Relaxed structures from a DFT study of these cases:
- Al on Ga's site with added H near the interface of amorphous SiO2 on amorphous InGaZnO4
- Al on Ga's site near the interface of amorphous SiO2 on amorphous InGaZnO4

They can include metastable forms and reference structures, such as a clean host or a free molecule. Learned potentials proposed many of the starting structures, and made any amorphous part.

A periodic cell (AlGa19HIn20O150Si35Zn20, charge +1), relaxed in r2SCAN:
246
Lattice="11 0 0 0 11 0 0 0 26.3236" pbc="T T T"
Si 9.336 10.096 0.122
O 4.77 10.3 0.073
O 7.643 9.977 0.192
O 6.737 1.903 0.409
O 9.778 0.563 0.482
O 1.572 7.481 0.528
Zn 8.857 2.167 0.619
O 4.659 3.758 0.578
Zn 0.468 5.79 0.594
Ga 6.3 0.167 0.74
O 2.18 2.513 0.741
O 2.121 10.43 0.829
In 5.424 5.807 0.928
O 9.562 6.033 1.003
O 6.653 7.485 1.165
O 10.024 9.043 1.181
In 8.646 7.583 1.903
Ga 0.946 8.732 1.902
Zn 3.033 3.884 1.981
In 1.925 1.01 2.21
O 9.083 3.242 2.204
O 1.093 4.742 2.206
O 6.081 10.791 2.506
O 4.342 5.413 2.694
Zn 4.652 9.381 2.711
O 2.756 8.461 2.84
Ga 10.727 3.62 2.881
O 0.003 7.49 3.102
O 6.039 2.848 3.186
O 0.763 10.249 3.161
O 0.499 2.031 3.364
O 3.539 10.938 3.351
O 3.18 2.549 3.458
Zn 7.896 2.495 3.488
O 8.193 8.547 3.689
Ga 5.594 4.519 3.797
Zn 3.705 6.997 3.757
O 7.056 5.633 3.933
Zn 0.846 5.918 3.899
Zn 7.446 10.295 3.859
In 5.068 1.212 4.023
O 8.589 0.834 4.243
Ga 2.282 9.833 4.158
O 5.173 8.229 4.286
O 10.408 4.536 4.525
In 10.671 0.612 4.669
In 9.995 8.18 4.802
Zn 6.875 7.409 4.882
O 2.457 6.14 4.952
Ga 2.58 2.209 5.174
O 6.219 10.901 5.298
O 1.769 0.567 5.429
In 8.445 4.94 5.393
O 4.815 4.584 5.47
O 7.335 3.155 5.601
O 2.66 9.013 5.724
O 10.527 9.861 5.798
O 4.277 1.881 5.936
O 8.631 6.956 5.878
Zn 5.091 9.325 5.978
O 0.225 7.011 6.126
O 10.131 1.866 6.326
O 1.912 3.553 6.313
Zn 10.904 3.658 6.338
Ga 3.202 4.981 6.288
In 7.945 1.218 6.359
Ga 1.932 7.519 6.523
Ga 5.693 3.512 6.749
O 6.256 7.955 6.979
O 9.487 4.77 7.324
In 2.031 10.49 7.268
O 3.055 6.38 7.46
Ga 10.026 6.632 7.516
O 6.184 1.837 7.624
O 4.28 10.155 7.566
O 8.146 10.544 7.601
Ga 4.552 0.979 7.667
O 6.639 4.9 7.697
Zn 10.03 9.857 7.676
O 4.058 3.903 7.923
Ga 7.548 8.83 7.949
O 1.625 8.615 8.201
O 2.792 1.256 8.281
Zn 10.408 1.664 8.334
Zn 5.711 6.587 8.346
O 9.248 8.127 8.31
Ga 2.431 3.051 8.432
O 8.54 2.201 8.499
O 0.354 10.994 8.49
Ga 8.01 4.008 8.628
O 0.596 3.248 8.756
O 0.387 6.169 8.809
Ga 6.913 1.407 9.414
In 2.324 6.942 9.406
O 4.395 7.625 9.486
O 5.099 0.698 9.683
Ga 10.812 4.669 9.662
O 6.853 9.025 9.671
In 4.788 9.617 9.696
Zn 4.895 4.08 9.846
Zn 0.909 9.592 9.945
O 6.675 3.252 9.954
O 8.98 4.884 9.967
O 3.153 3.06 10.254
O 6.316 6.07 10.43
O 3.533 5.579 10.639
O 2.879 10.086 10.725
O 10.268 10.221 10.827
O 7.701 0.625 10.93
In 3.111 1.113 10.851
In 8.326 9.523 11.024
O 1.424 8.004 11.095
Ga 7.944 5.799 11.248
O 0.595 4.938 11.328
Ga 4.828 6.789 11.251
O 9.76 2.502 11.409
Zn 2.448 4.257 11.584
Ga 10.488 0.833 11.711
O 8.975 7.283 11.675
In 7.737 2.637 11.825
O 1.217 1.475 11.882
O 4.827 8.499 12.08
In 0.24 6.857 12.341
O 5.687 2.477 12.351
Zn 10.685 3.762 12.594
O 7.581 4.62 12.629
In 2.713 8.994 12.686
O 3.577 1.02 12.955
O 7.521 9.277 13.063
O 4.679 5.838 13.203
O 9.865 10.991 13.344
O 2.244 6.944 13.406
O 5.899 0.033 13.521
Si 5.064 1.441 13.477
O 2.547 4.244 13.477
Al 5.71 9.203 13.506
O 10.274 5.479 13.615
Zn 8.665 7.812 13.559
O 10.534 8.374 13.689
Zn 7.871 0.151 13.779
O 1.361 10.281 13.794
In 1.768 1.583 13.947
In 5.927 4.064 13.92
Si 3.146 5.684 13.929
H 5.492 6.814 13.916
O 8.184 2.056 14.02
O 10.852 2.612 14.121
Si 10.817 9.899 14.133
O 6.173 7.479 14.379
O 4.108 9.258 14.467
O 5.083 2.36 14.781
Si 9.453 2.525 14.95
Si 9.729 5.447 15.129
O 8.527 6.64 15.197
O 9.08 4.021 15.479
O 3.444 5.747 15.52
O 6.37 5.115 15.58
Si 6.908 6.582 15.617
O 10.324 10.036 15.682
O 2.094 1.93 15.882
Si 4.062 9.68 16.055
O 9.713 1.557 16.214
O 10.896 5.791 16.163
O 5.389 10.585 16.239
O 7.875 10.787 16.442
O 2.739 10.472 16.5
Si 9.481 0.02 16.654
O 4.318 3.74 17.033
Si 3.547 5.139 17.024
O 6.648 7.333 17.003
O 4.249 8.425 17.038
Si 2.451 0.974 17.104
Si 6.489 0.209 17.229
O 6.279 1.805 17.365
O 2.025 4.988 17.579
Si 0.509 5.553 17.637
Si 4.92 2.538 17.91
Si 5.258 7.48 17.869
O 3.763 1.407 17.969
O 4.439 6.1 17.994
O 1.238 0.924 18.168
O 9.9 10.762 18.179
O 0.52 7.027 18.304
O 10.552 4.558 18.485
O 6.45 10.555 18.707
Si 10.91 0.713 19.038
O 10.069 2.076 19.274
O 5.768 8.089 19.283
O 5.321 3.108 19.379
O 2.586 8.1 19.603
Si 1.131 7.393 19.742
Si 10.333 3.584 19.763
Si 5.867 9.614 19.883
O 4.333 9.953 20.292
O 0.293 0.044 20.445
O 3.123 4.046 20.422
O 0.154 8.416 20.52
O 1.312 6.034 20.583
O 0.661 3.517 20.669
Si 4.704 3.863 20.653
O 9.115 4.119 20.71
O 5.288 5.366 20.857
Si 3.329 8.824 20.858
Si 1.771 4.582 21.097
O 6.715 9.776 21.239
Si 0.613 9.746 21.339
O 4.069 7.662 21.73
O 2.187 9.589 21.709
O 4.97 3.011 22
Si 5.032 6.406 22.07
Si 8.83 3.969 22.298
O 6.495 6.961 22.433
O 7.543 3.038 22.548
O 1.927 4.706 22.694
O 10.83 9.856 22.725
Si 6.748 10.366 22.773
O 6.067 0.832 22.856
O 8.916 8.049 22.864
Si 6.105 2.431 22.99
O 10.168 3.421 23.018
O 8.553 5.414 23.047
O 8.328 10.611 23.088
Si 7.867 6.891 23.24
O 4.381 5.56 23.321
Si 9.44 9.495 23.419
O 6.089 9.367 23.837
Si 2.932 5.057 23.896
O 5.766 2.88 24.516
Si 10.584 3.434 24.59
O 2.376 6.347 24.722
O 0.753 2.347 24.836
O 2.982 3.698 24.796
O 7.59 6.936 24.849
O 9.711 9.459 25.003
O 3.007 0.922 25.145
O 2.848 9.086 25.087
O 10.921 4.926 25.185
O 9.149 3.167 25.341
Si 2.263 2.371 25.443
In 8.722 5.27 25.637
In 6.196 8.465 25.646
Si 2.768 7.572 25.712
Si 3.169 10.473 25.91
Si 5.956 3.215 26.088
O 4.324 7.278 26.187
O 6.888 4.554 26.304

A periodic cell (AlGa19HIn20O150Si35Zn20, charge +1), relaxed in r2SCAN:
246
Lattice="11 0 0 0 11 0 0 0 26.3236" pbc="T T T"
O 6.876 4.564 0.008
Si 9.322 10.102 0.11
O 4.746 10.306 0.051
O 7.63 9.985 0.179
O 6.715 1.914 0.416
O 9.769 0.569 0.468
O 1.55 7.498 0.513
Zn 8.842 2.167 0.591
O 4.634 3.779 0.569
Zn 0.456 5.805 0.553
Ga 6.278 0.172 0.706
O 2.149 2.515 0.701
O 2.101 10.428 0.797
In 5.402 5.821 0.932
O 9.552 6.046 0.98
O 6.626 7.503 1.163
O 10.005 9.053 1.177
Zn 3.013 3.887 1.938
In 8.625 7.59 1.872
Ga 0.924 8.746 1.877
In 1.9 1.018 2.167
O 9.064 3.277 2.154
O 1.087 4.765 2.174
O 6.049 10.795 2.472
O 4.311 5.433 2.694
Zn 4.613 9.388 2.668
Ga 10.704 3.656 2.836
O 2.732 8.469 2.83
O 10.998 7.499 3.089
O 0.737 10.272 3.113
O 6.004 2.882 3.165
O 0.476 2.066 3.312
O 3.513 10.938 3.321
O 3.155 2.545 3.397
Zn 7.864 2.55 3.432
O 8.172 8.565 3.655
Ga 5.558 4.542 3.801
Zn 3.671 7.01 3.758
Zn 7.441 10.323 3.797
O 7.03 5.65 3.909
Zn 0.858 5.929 3.864
In 5.036 1.226 3.966
Ga 2.243 9.855 4.135
O 8.559 0.882 4.176
O 5.149 8.245 4.265
O 10.38 4.577 4.48
In 10.635 0.648 4.596
Zn 6.851 7.425 4.825
In 9.973 8.179 4.772
O 2.432 6.163 4.976
Ga 2.534 2.229 5.115
O 6.219 10.935 5.242
O 1.723 0.579 5.363
In 8.435 4.985 5.372
O 4.781 4.615 5.479
O 7.32 3.21 5.563
O 2.546 9.026 5.712
O 10.461 9.899 5.718
O 4.232 1.896 5.86
O 8.577 7.005 5.869
Zn 5.135 9.351 5.915
O 0.193 7.054 6.14
O 1.859 3.576 6.218
In 7.913 1.255 6.29
O 10.104 1.88 6.281
Zn 10.882 3.673 6.281
Ga 3.159 4.961 6.325
Ga 1.922 7.497 6.506
Ga 5.692 3.554 6.725
O 6.195 7.958 7.018
In 1.936 10.503 7.214
O 9.485 4.804 7.299
O 4.248 10.176 7.438
O 6.147 1.869 7.54
O 3.026 6.386 7.486
Ga 10.025 6.653 7.529
O 8.044 10.562 7.543
Ga 4.496 1.018 7.57
Zn 9.921 9.958 7.553
O 6.614 4.919 7.704
O 3.99 3.862 7.923
Ga 7.551 8.807 7.906
O 2.735 1.221 8.181
Zn 10.381 1.7 8.309
O 9.275 8.182 8.291
O 1.649 8.65 8.258
O 8.51 2.225 8.427
Zn 5.721 6.591 8.438
O 0.265 10.99 8.442
Ga 2.42 2.975 8.532
Ga 7.988 4.021 8.617
O 0.596 3.258 8.758
O 0.368 6.221 8.841
Ga 6.876 1.419 9.317
In 4.825 9.606 9.423
O 5.062 0.701 9.546
In 2.339 6.955 9.451
O 4.395 7.61 9.617
O 6.85 8.984 9.623
Ga 10.814 4.688 9.651
Zn 4.868 4.006 9.835
Zn 0.573 9.38 9.788
O 6.655 3.235 9.924
O 8.981 4.875 9.944
O 3.182 2.922 10.308
O 6.319 6.017 10.447
O 3.495 5.484 10.582
O 7.645 0.627 10.803
O 10.237 10.227 10.848
In 8.278 9.578 10.993
In 3.313 1.01 11.073
O 1.401 8.075 11.116
O 3.487 9.953 11.144
O 0.574 4.936 11.325
Ga 7.963 5.781 11.254
O 9.793 2.43 11.406
Ga 4.823 6.583 11.364
Zn 2.395 4.184 11.556
O 8.962 7.259 11.714
H 4.64 9.016 11.694
Ga 10.601 0.802 11.78
In 7.741 2.551 11.79
O 1.338 1.387 11.924
In 0.166 6.875 12.33
O 5.029 8.296 12.272
O 5.721 2.393 12.366
Zn 10.547 3.8 12.577
O 7.66 4.543 12.586
In 2.638 8.915 12.902
O 7.581 9.406 12.954
O 4.613 5.619 13.088
O 3.626 1.108 13.175
O 9.935 0.009 13.391
O 2.251 6.824 13.366
O 2.463 4.117 13.481
Si 5.157 1.465 13.607
O 10.267 5.468 13.624
Zn 8.568 7.851 13.625
O 5.928 0.023 13.682
O 10.486 8.363 13.702
Al 5.84 9.179 13.718
Zn 7.931 0.151 13.836
In 6.048 4.14 13.936
Si 3.151 5.556 13.908
O 1.375 10.208 13.898
In 1.857 1.909 13.995
O 8.227 2.05 14.007
O 10.864 2.65 14.105
Si 10.825 9.871 14.182
O 4.129 9.203 14.533
O 6.603 7.848 14.612
O 5.268 2.454 14.85
Si 9.48 2.517 14.957
Si 9.779 5.426 15.166
O 8.658 6.627 15.348
O 9.099 4.002 15.499
O 6.367 5.294 15.535
O 3.437 5.628 15.495
Si 7.014 6.716 15.697
O 10.292 9.981 15.719
O 2.119 1.939 15.967
O 0.037 5.683 16.122
Si 4.076 9.657 16.119
O 9.753 1.527 16.199
O 5.37 10.611 16.283
O 7.874 10.792 16.45
O 2.75 10.441 16.572
Si 9.481 0.003 16.671
Si 3.59 5.095 17.029
O 4.378 3.707 17.06
O 4.327 8.408 17.092
Si 2.467 0.951 17.163
O 6.739 7.272 17.184
Si 6.499 0.185 17.266
O 6.31 1.776 17.452
O 2.083 4.94 17.625
Si 0.574 5.518 17.63
Si 5.307 7.437 17.938
O 3.78 1.389 18.029
Si 4.944 2.513 17.965
O 4.451 6.074 17.999
O 1.249 0.898 18.222
O 9.89 10.767 18.2
O 0.57 7.013 18.26
O 10.572 4.567 18.48
O 6.474 10.48 18.72
Si 10.897 0.72 19.058
O 10.063 2.091 19.265
O 5.329 3.097 19.43
O 5.733 8.044 19.385
O 2.598 8.113 19.594
Si 1.143 7.402 19.707
Si 10.325 3.598 19.753
Si 5.868 9.587 19.919
O 4.341 9.964 20.326
O 3.106 4.042 20.429
O 0.24 0.064 20.482
O 0.154 8.43 20.469
O 1.31 6.05 20.567
O 0.641 3.533 20.677
Si 4.684 3.866 20.678
O 9.096 4.136 20.687
O 5.263 5.371 20.876
Si 3.32 8.835 20.862
Si 1.756 4.598 21.089
Si 0.594 9.743 21.326
O 6.727 9.783 21.264
O 2.168 9.602 21.694
O 4.029 7.668 21.756
O 4.928 3.022 22.037
Si 5.004 6.419 22.079
Si 8.804 3.983 22.271
O 6.465 6.98 22.44
O 7.514 3.057 22.523
O 1.908 4.733 22.686
O 10.823 9.816 22.722
Si 6.747 10.382 22.788
O 6.064 0.847 22.871
O 8.887 8.053 22.865
Si 6.088 2.446 22.996
O 10.14 3.429 22.991
O 8.528 5.421 23.033
O 8.327 10.623 23.114
Si 7.84 6.896 23.236
O 4.367 5.573 23.338
Si 9.43 9.49 23.42
O 6.075 9.387 23.848
Si 2.916 5.06 23.89
O 5.769 2.9 24.525
Si 10.558 3.434 24.56
O 2.353 6.335 24.738
O 0.726 2.345 24.797
O 2.966 3.689 24.77
O 7.567 6.932 24.848
O 9.708 9.448 25.003
O 2.982 0.918 25.109
O 2.834 9.082 25.059
O 10.896 4.922 25.165
O 9.121 3.166 25.312
Si 2.236 2.365 25.405
In 8.702 5.265 25.624
In 6.175 8.464 25.636
Si 2.751 7.577 25.701
Si 3.148 10.473 25.877
Si 5.941 3.231 26.095
O 4.303 7.289 26.188

A periodic cell (AlGa19HIn20O150Si35Zn20, charge +1), relaxed in r2SCAN:
246
Lattice="11 0 0 0 11 0 0 0 26.3236" pbc="T T T"
O 6.889 4.532 0.028
Si 9.333 10.078 0.118
O 4.741 10.275 0.118
O 7.638 9.96 0.181
O 6.725 1.88 0.422
O 9.773 0.546 0.48
O 1.563 7.457 0.532
Zn 8.844 2.143 0.622
O 4.646 3.744 0.59
Zn 0.465 5.769 0.589
Ga 6.291 0.142 0.74
O 2.159 2.489 0.742
O 2.08 10.401 0.828
In 5.421 5.792 0.945
O 9.563 6.007 1.017
O 6.663 7.463 1.172
O 10.016 9.028 1.182
In 8.657 7.562 1.917
Ga 0.936 8.727 1.893
Zn 3.02 3.866 1.976
In 1.899 0.993 2.208
O 9.072 3.218 2.206
O 1.085 4.725 2.207
O 6.08 10.779 2.509
O 4.327 5.401 2.696
Zn 4.632 9.374 2.679
O 2.731 8.451 2.834
Ga 10.713 3.608 2.881
O 10.98 7.48 3.095
O 6.034 2.838 3.183
O 0.746 10.243 3.162
O 3.524 10.927 3.329
O 0.49 2.025 3.377
O 3.176 2.537 3.451
Zn 7.887 2.47 3.491
Zn 3.689 6.989 3.745
O 8.182 8.533 3.7
Ga 5.579 4.505 3.795
O 7.042 5.624 3.934
Zn 0.828 5.91 3.892
Zn 7.426 10.278 3.872
In 5.054 1.2 4.006
Ga 2.27 9.826 4.15
O 8.579 0.812 4.254
O 5.158 8.222 4.252
O 10.387 4.528 4.521
In 10.662 0.602 4.68
In 9.988 8.175 4.802
O 2.44 6.135 4.941
Zn 6.851 7.397 4.876
Ga 2.576 2.209 5.167
O 6.188 10.89 5.297
O 1.773 0.562 5.418
In 8.424 4.929 5.39
O 4.795 4.576 5.461
O 7.318 3.138 5.603
O 2.678 9.007 5.713
O 10.582 9.836 5.797
O 4.279 1.885 5.929
O 8.626 6.948 5.89
Zn 5.049 9.31 5.95
O 0.218 6.997 6.114
O 10.114 1.856 6.334
O 1.896 3.547 6.301
Zn 10.891 3.644 6.327
Ga 3.184 4.976 6.282
In 7.927 1.21 6.369
Ga 1.926 7.514 6.502
Ga 5.667 3.493 6.737
O 6.223 7.929 6.936
O 9.463 4.746 7.314
In 2.025 10.485 7.253
O 3.06 6.387 7.443
Ga 10.005 6.619 7.497
O 8.175 10.497 7.523
O 6.172 1.828 7.645
O 4.276 10.145 7.564
Ga 4.55 0.967 7.652
O 6.613 4.895 7.672
Zn 10.05 9.827 7.668
O 4.035 3.897 7.908
Ga 7.533 8.805 7.879
O 1.6 8.613 8.18
O 2.797 1.244 8.267
Zn 10.393 1.653 8.342
Zn 5.638 6.581 8.32
O 9.227 8.112 8.317
Ga 2.42 3.033 8.434
O 8.518 2.177 8.527
O 0.358 10.992 8.47
Ga 7.989 4.002 8.594
O 0.586 3.238 8.76
O 0.362 6.148 8.775
In 2.279 6.944 9.384
Ga 6.879 1.423 9.473
O 4.354 7.614 9.492
O 6.841 9.053 9.594
O 5.103 0.677 9.713
Ga 10.781 4.662 9.651
In 4.772 9.594 9.675
Zn 4.871 4.089 9.819
O 6.66 3.275 9.935
O 8.943 4.897 9.944
Zn 0.926 9.614 9.95
O 3.16 3.037 10.246
O 6.249 6.051 10.398
O 3.453 5.552 10.563
O 2.884 10.077 10.734
O 10.284 10.291 10.79
In 3.135 1.099 10.877
In 8.372 9.499 10.893
O 7.698 0.67 11.024
O 1.383 7.997 11.085
Ga 7.908 5.886 11.172
O 0.544 4.982 11.312
Ga 4.751 6.704 11.275
O 9.808 2.543 11.37
Zn 2.372 4.254 11.516
O 8.908 7.362 11.641
Ga 10.561 0.881 11.723
In 7.792 2.785 11.776
O 1.274 1.537 11.909
O 4.767 8.41 12.1
O 5.76 2.551 12.318
In 0.163 6.897 12.354
Zn 10.631 3.829 12.604
O 7.615 4.736 12.592
In 2.696 8.925 12.681
O 7.376 9.445 12.813
O 3.624 1.136 12.976
O 4.546 5.71 13.067
O 9.919 0.039 13.312
Zn 7.91 0.273 13.294
O 2.406 4.171 13.448
O 2.187 6.878 13.408
Si 5.054 1.697 13.489
Al 5.749 8.932 13.506
O 10.245 5.499 13.626
Zn 8.492 7.909 13.563
O 10.372 8.399 13.644
O 1.372 10.14 13.742
O 5.918 0.289 13.861
In 1.879 1.991 13.933
O 8.209 2.102 13.925
In 5.978 4.314 13.89
Si 3.096 5.609 13.897
O 10.85 2.65 14.112
Si 10.819 9.893 14.092
O 6.628 7.689 14.428
O 4.234 9.236 14.497
O 4.984 2.679 14.729
H 5.812 0.15 14.86
Si 9.441 2.522 14.922
Si 9.772 5.431 15.173
O 8.679 6.642 15.402
O 9.073 4.009 15.475
O 3.432 5.633 15.48
O 6.391 5.268 15.599
O 10.333 10.033 15.643
Si 7.039 6.696 15.672
O 2.153 2.009 15.902
O 0.043 5.638 16.128
Si 4.116 9.704 16.066
O 9.671 1.532 16.172
O 5.435 10.676 16.235
O 2.793 10.522 16.44
O 7.901 10.723 16.594
Si 9.504 10.994 16.642
Si 3.599 5.124 17.019
Si 2.506 1.01 17.087
O 4.42 3.759 17.1
O 6.702 7.397 17.081
O 4.319 8.522 17.116
Si 6.539 0.213 17.324
O 6.347 1.814 17.412
O 2.103 4.946 17.63
Si 0.577 5.482 17.637
Si 5.303 7.506 17.904
O 3.828 1.402 17.957
Si 4.981 2.538 17.96
O 4.451 6.147 17.952
O 10.009 10.735 18.143
O 1.307 0.957 18.162
O 0.541 6.972 18.28
O 10.603 4.506 18.489
O 6.358 10.554 18.775
Si 10.981 0.695 19.018
O 10.105 2.033 19.276
O 5.754 8.069 19.359
O 5.351 3.058 19.451
O 2.569 8.065 19.622
Si 1.111 7.358 19.731
Si 10.358 3.541 19.768
Si 5.822 9.591 19.957
O 0.373 0.013 20.416
O 3.131 4.049 20.428
O 4.292 9.916 20.378
O 0.122 8.388 20.49
O 1.279 6.007 20.591
O 0.674 3.48 20.694
Si 4.703 3.839 20.693
O 9.123 4.07 20.696
O 5.31 5.332 20.893
Si 3.293 8.763 20.903
Si 1.771 4.566 21.105
Si 0.592 9.706 21.325
O 6.696 9.773 21.291
O 4.034 7.597 21.762
O 2.141 9.494 21.765
O 4.929 2.992 22.05
Si 5.03 6.371 22.102
Si 8.818 3.942 22.282
O 7.519 3.024 22.534
O 6.478 6.963 22.46
O 1.937 4.695 22.701
O 10.769 9.868 22.681
Si 6.712 10.357 22.825
O 6.039 0.825 22.903
O 8.898 8.037 22.873
Si 6.09 2.423 23.016
O 10.148 3.394 23.018
O 8.545 5.396 23.012
Si 7.864 6.865 23.241
O 8.287 10.596 23.159
O 4.395 5.523 23.358
Si 9.417 9.483 23.428
Si 2.937 5.025 23.912
O 6.032 9.359 23.876
O 5.776 2.888 24.54
Si 10.566 3.409 24.589
O 2.378 6.311 24.744
O 0.735 2.322 24.835
O 2.973 3.66 24.801
O 7.594 6.899 24.853
O 9.73 9.438 25.005
O 2.842 9.057 25.096
O 2.989 0.89 25.154
O 10.906 4.901 25.184
O 9.131 3.145 25.343
Si 2.244 2.339 25.445
In 8.715 5.244 25.658
Si 2.765 7.544 25.723
In 6.198 8.43 25.658
Si 3.148 10.443 25.922
Si 5.95 3.2 26.114
O 4.32 7.259 26.206

A periodic cell (AlGa19HIn20O150Si35Zn20, charge +1), relaxed in r2SCAN:
246
Lattice="11 0 0 0 11 0 0 0 26.3236" pbc="T T T"
O 6.885 4.557 0
Si 9.333 10.098 0.122
O 4.747 10.291 0.091
O 7.64 9.982 0.183
O 6.723 1.904 0.398
O 9.777 0.565 0.488
O 1.56 7.48 0.515
Zn 8.844 2.161 0.607
O 4.646 3.766 0.571
Zn 0.465 5.792 0.583
Ga 6.288 0.168 0.723
O 2.16 2.507 0.724
O 2.087 10.421 0.806
In 5.417 5.81 0.935
O 9.56 6.029 1.007
O 6.646 7.489 1.175
O 10.012 9.042 1.182
In 8.643 7.579 1.906
Ga 0.931 8.739 1.883
Zn 3.019 3.885 1.959
In 1.893 1.01 2.185
O 9.064 3.253 2.182
O 1.086 4.747 2.195
O 6.07 10.803 2.49
O 4.322 5.419 2.688
Zn 4.629 9.39 2.666
O 2.73 8.466 2.819
Ga 10.707 3.634 2.861
O 10.985 7.493 3.089
O 0.74 10.261 3.135
O 6.023 2.865 3.171
O 0.477 2.046 3.343
O 3.519 10.942 3.307
O 3.163 2.551 3.425
Zn 7.876 2.5 3.459
Zn 3.681 7.007 3.739
O 8.178 8.557 3.686
Ga 5.574 4.529 3.794
O 7.038 5.647 3.918
Zn 0.835 5.924 3.885
Zn 7.419 10.301 3.851
In 5.04 1.222 3.985
Ga 2.261 9.848 4.13
O 8.566 0.845 4.226
O 5.154 8.24 4.243
O 10.382 4.553 4.502
In 10.649 0.625 4.644
In 9.983 8.188 4.788
O 2.437 6.159 4.946
Zn 6.845 7.416 4.864
Ga 2.553 2.234 5.141
O 6.181 10.916 5.272
O 1.757 0.581 5.38
In 8.429 4.959 5.373
O 4.79 4.609 5.462
O 7.304 3.183 5.598
O 2.648 9.026 5.695
O 10.568 9.862 5.767
O 4.256 1.91 5.892
O 8.609 6.979 5.878
Zn 5.056 9.328 5.93
O 0.209 7.023 6.117
In 7.919 1.244 6.337
O 10.111 1.875 6.303
O 1.878 3.575 6.267
Zn 10.881 3.666 6.316
Ga 3.175 4.988 6.289
Ga 1.924 7.528 6.495
Ga 5.664 3.533 6.736
O 6.2 7.934 6.946
In 1.981 10.502 7.218
O 9.458 4.781 7.302
O 3.063 6.409 7.445
Ga 10.008 6.641 7.503
O 4.261 10.163 7.52
O 8.133 10.515 7.492
Ga 4.505 0.992 7.601
O 6.138 1.843 7.601
Zn 10.007 9.862 7.622
O 6.588 4.918 7.711
O 4.007 3.906 7.906
Ga 7.524 8.811 7.864
O 2.755 1.255 8.2
O 1.618 8.628 8.179
Zn 10.369 1.675 8.323
O 9.228 8.141 8.304
O 0.313 0.002 8.446
Ga 2.407 3.027 8.449
Zn 5.666 6.613 8.389
O 8.495 2.213 8.451
Ga 7.975 4.018 8.601
O 0.574 3.247 8.747
O 0.366 6.164 8.782
Ga 6.84 1.438 9.381
In 2.3 6.938 9.383
Ga 10.783 4.671 9.642
O 4.361 7.632 9.565
O 6.83 9.027 9.582
In 4.765 9.621 9.597
O 5.046 0.701 9.666
Zn 4.86 4.104 9.824
O 6.633 3.263 9.943
O 8.951 4.865 9.948
Zn 0.898 9.608 9.887
O 3.152 3.023 10.254
O 6.266 6.069 10.468
O 3.472 5.557 10.595
O 2.864 10.091 10.678
O 7.682 0.63 10.825
In 8.371 9.565 10.849
O 10.322 10.259 10.838
In 3.19 1.103 10.949
O 1.345 7.973 11.051
Ga 7.915 5.779 11.237
O 0.541 4.937 11.318
O 9.779 2.456 11.403
Ga 4.772 6.716 11.358
Zn 2.372 4.248 11.529
O 8.957 7.237 11.674
Ga 10.59 0.836 11.789
In 7.746 2.593 11.782
O 1.294 1.526 11.943
O 4.735 8.443 12.232
In 0.132 6.857 12.331
O 5.741 2.345 12.367
In 2.624 8.931 12.53
Zn 10.564 3.789 12.584
O 7.611 4.559 12.596
O 7.552 9.401 12.784
O 3.6 1.016 13.059
O 4.595 5.638 13.081
O 2.246 6.86 13.363
O 9.954 10.994 13.382
O 2.456 4.137 13.475
Zn 8.532 7.851 13.544
Al 5.85 9.134 13.485
Si 5.113 1.4 13.554
O 10.255 5.45 13.632
Zn 7.918 0.134 13.658
O 10.426 8.342 13.689
O 5.857 10.941 13.702
O 1.415 10.079 13.772
In 5.974 4.104 13.907
Si 3.135 5.587 13.881
In 1.894 1.985 13.96
O 8.208 2.006 13.997
O 10.849 2.641 14.117
Si 10.86 9.836 14.136
O 6.577 7.804 14.444
O 5.141 2.403 14.798
O 4.115 9.024 14.773
Si 9.458 2.495 14.948
H 3.904 8.079 14.871
Si 9.737 5.411 15.162
O 8.614 6.616 15.319
O 9.052 3.982 15.48
O 6.316 5.29 15.492
O 3.438 5.719 15.481
Si 6.968 6.715 15.599
O 10.374 9.996 15.692
O 2.129 1.996 15.935
O 10.98 5.668 16.143
O 9.736 1.522 16.202
Si 4.083 9.722 16.335
O 5.385 10.636 16.337
O 7.911 10.749 16.506
O 2.736 10.522 16.608
Si 9.524 10.983 16.651
O 4.41 3.744 17.008
Si 3.603 5.123 17.001
O 6.658 7.359 17.049
Si 2.463 1.055 17.166
Si 6.552 0.199 17.3
O 4.267 8.496 17.326
O 6.343 1.795 17.44
O 2.094 4.95 17.584
Si 0.568 5.496 17.629
Si 4.98 2.558 17.932
O 3.795 1.458 18.013
O 4.473 6.089 17.984
Si 5.33 7.449 17.975
O 1.255 1.036 18.23
O 9.972 10.749 18.174
O 0.564 6.982 18.282
O 10.608 4.514 18.489
O 6.482 10.503 18.757
Si 10.918 0.732 19.059
O 10.03 2.062 19.311
O 5.357 3.155 19.392
O 5.859 8.014 19.402
O 2.599 8.041 19.636
Si 1.129 7.361 19.737
Si 10.344 3.569 19.777
Si 5.905 9.566 19.941
O 4.357 9.895 20.303
O 3.128 4.064 20.416
O 0.304 0.045 20.456
O 0.158 8.412 20.489
O 1.261 6.005 20.593
O 0.673 3.475 20.685
Si 4.706 3.88 20.665
O 9.134 4.147 20.708
O 5.292 5.378 20.886
Si 3.33 8.791 20.88
Si 1.766 4.565 21.101
Si 0.614 9.733 21.328
O 6.738 9.78 21.294
O 2.186 9.578 21.704
O 4.051 7.648 21.786
O 4.955 3.009 22.003
Si 5.032 6.403 22.109
Si 8.829 3.986 22.29
O 7.532 3.064 22.526
O 6.487 6.975 22.471
O 1.938 4.699 22.694
O 10.831 9.838 22.714
Si 6.759 10.385 22.816
O 6.078 0.851 22.878
O 8.908 8.062 22.875
Si 6.104 2.45 22.99
O 10.16 3.424 23.011
O 8.556 5.426 23.049
O 8.339 10.629 23.133
Si 7.87 6.899 23.258
O 4.393 5.542 23.352
Si 9.448 9.501 23.431
Si 2.935 5.042 23.903
O 6.084 9.395 23.875
O 5.771 2.911 24.512
Si 10.574 3.426 24.583
O 2.373 6.33 24.728
O 0.74 2.333 24.819
O 2.977 3.678 24.791
O 7.602 6.939 24.868
O 9.735 9.461 25.011
O 2.997 0.909 25.133
O 2.845 9.074 25.075
O 10.915 4.914 25.185
O 9.135 3.16 25.329
Si 2.248 2.355 25.429
In 8.72 5.26 25.646
Si 2.763 7.564 25.707
In 6.193 8.458 25.658
Si 3.152 10.461 25.901
Si 5.948 3.224 26.088
O 4.317 7.277 26.191
